Relaxed structures: P63/mmc AuSn(10-10) on Fm-3m Pt(111)

3 cells of AuSn(10-10) on 11 of Pt(111), with [1-213] along [2-31]; the film is strained by +4.7% and −3.0% in the plane and −0.7% along its normal. The learned potential PET-MAD placed the film on the substrate, for up to three pairs of terminations. DFT then relaxed up to 6 Å on each side of the interface, with the rest of the substrate held and the rest of the film rigid, and the same atoms of each slab alone.

The interface (24 Au, 66 Pt and 24 Sn atoms), relaxed in r2SCAN+rVV10:
114
Lattice="-1.3914 7.2298 0 -9.7396 -2.4099 0 0 0 40.32" pbc="T T F"
Pt -8.346 -1.602 6.904
Pt -9.738 0.808 6.904
Pt -6.955 0.808 6.904
Pt -4.172 0.808 6.904
Pt -1.39 0.808 6.904
Pt -8.346 3.218 6.904
Pt -5.564 3.218 6.904
Pt -2.781 3.218 6.904
Pt -6.955 5.628 6.904
Pt -4.172 5.628 6.904
Pt -1.39 5.628 6.904
Pt -9.739 -0.803 9.195
Pt -6.956 -0.803 9.195
Pt -4.173 -0.803 9.195
Pt -8.347 1.607 9.195
Pt -5.565 1.607 9.195
Pt -2.782 1.607 9.195
Pt -9.739 4.017 9.195
Pt -6.956 4.017 9.195
Pt -4.173 4.017 9.195
Pt -1.391 4.017 9.195
Pt -2.782 6.427 9.195
Pt -8.348 0 11.447
Pt -5.566 0 11.447
Pt -2.783 0 11.447
Pt 0 0 11.447
Pt -9.74 2.41 11.447
Pt -6.957 2.41 11.447
Pt -4.174 2.41 11.447
Pt -1.391 2.41 11.447
Pt -8.348 4.82 11.447
Pt -5.566 4.82 11.447
Pt -2.783 4.82 11.447
Pt -8.329 -1.617 13.679
Pt -9.723 0.797 13.686
Pt -6.949 0.8 13.696
Pt -4.165 0.813 13.675
Pt -1.368 0.806 13.683
Pt -8.338 3.205 13.702
Pt -5.56 3.214 13.679
Pt -2.763 3.218 13.675
Pt -6.946 5.624 13.69
Pt -4.16 5.637 13.67
Pt -1.373 5.616 13.681
Pt -9.687 -0.807 15.937
Pt -4.158 -0.776 15.918
Pt -5.562 1.614 15.942
Pt -2.749 1.617 15.91
Pt -6.946 4.013 15.936
Pt -4.138 4.026 15.888
Pt -1.343 4.007 15.943
Pt -2.743 6.432 15.915
Pt -6.938 -0.807 15.952
Pt -8.323 1.607 15.96
Pt -9.716 4.009 15.958
Pt -5.542 4.814 18.12
Pt -2.736 0.012 18.178
Pt -4.152 2.441 18.177
Pt -1.323 2.36 18.239
Pt -11.06 4.815 18.238
Pt -2.72 4.799 18.186
Pt -8.305 0.011 18.283
Pt -5.585 0.008 18.286
Pt -9.676 2.414 18.3
Pt -6.936 2.41 18.318
Pt -8.355 4.855 18.288
Sn -4.103 0.958 20.335
Sn -1.42 3.86 20.381
Sn -6.828 4.207 20.372
Au -4.259 5.56 20.375
Au -1.2 0.75 20.629
Au -8.299 1.486 20.715
Au -9.788 4.104 20.724
Au -6.342 -0.487 21.066
Au -3.755 3.284 21.788
Sn -8.933 -0.758 22.278
Sn -6.311 2.336 22.591
Sn -3.106 6.115 22.685
Sn -9.618 3.062 23.311
Sn -5.502 -1.019 23.619
Sn -2.587 2.035 23.82
Au -9.884 0.452 24.757
Au -7.962 -1.618 24.877
Au -3.128 -0.499 24.949
Au -7.301 3.641 24.883
Au -2.196 4.787 24.947
Au -5.144 1.613 25.02
Sn -0.612 0.179 26.171
Sn -7.569 0.982 26.171
Sn -4.786 4.196 26.171
Sn -4.091 0.579 27.367
Sn -1.309 3.793 27.367
Sn -8.265 4.596 27.367
Au -6.524 -0.024 28.631
Au -1.653 1.181 28.632
Au -8.61 1.984 28.632
Au -3.741 3.189 28.631
Au -10.698 3.993 28.631
Au -5.827 5.198 28.632
Sn -8.961 -0.621 29.813
Sn -6.178 2.592 29.813
Sn -3.396 5.805 29.813
Sn -5.478 -1.017 31.127
Sn -2.695 2.196 31.127
Sn -9.652 3 31.127
Au -7.923 -1.658 32.246
Au -3.028 -0.38 32.248
Au -9.985 0.424 32.248
Au -5.14 1.556 32.246
Au -7.202 3.637 32.248
Au -2.357 4.769 32.246
Sn -0.607 0.192 33.425
Sn -7.563 0.995 33.425
Sn -4.781 4.208 33.425

The strained slab of P63/mmc AuSn(10-10) alone (24 Au and 24 Sn atoms), relaxed in r2SCAN+rVV10:
48
Lattice="-1.3914 7.2298 0 -9.7396 -2.4099 0 0 0 26.88" pbc="T T F"
Sn -4.035 0.569 6.69
Sn -1.252 3.78 6.689
Sn -8.21 4.585 6.69
Au -6.41 0.02 7.976
Au -1.659 1.116 7.975
Au -8.616 1.918 7.976
Au -3.628 3.234 7.976
Au -10.585 4.035 7.976
Au -5.834 5.132 7.975
Sn -8.904 -0.638 9.038
Sn -6.122 2.576 9.039
Sn -3.34 5.79 9.039
Sn -5.425 -1.039 10.391
Sn -2.643 2.174 10.391
Sn -9.599 2.977 10.391
Au -7.863 -1.622 11.596
Au -2.989 -0.456 11.597
Au -9.946 0.347 11.596
Au -5.08 1.592 11.596
Au -7.163 3.561 11.596
Au -2.297 4.805 11.596
Sn -0.556 0.166 12.831
Sn -7.513 0.969 12.831
Sn -4.73 4.183 12.831
Sn -4.035 0.566 14.027
Sn -1.253 3.78 14.027
Sn -8.209 4.583 14.027
Au -6.468 -0.037 15.29
Au -1.597 1.168 15.292
Au -8.554 1.971 15.292
Au -3.686 3.176 15.29
Au -10.642 3.98 15.29
Au -5.771 5.185 15.292
Sn -8.905 -0.634 16.472
Sn -6.122 2.579 16.472
Sn -3.34 5.792 16.472
Sn -5.422 -1.03 17.786
Sn -2.639 2.183 17.786
Sn -9.596 2.987 17.786
Au -7.867 -1.671 18.905
Au -2.972 -0.393 18.907
Au -9.929 0.411 18.907
Au -5.084 1.542 18.905
Au -7.146 3.624 18.907
Au -2.301 4.756 18.905
Sn -0.55 0.179 20.085
Sn -7.507 0.982 20.085
Sn -4.725 4.196 20.085
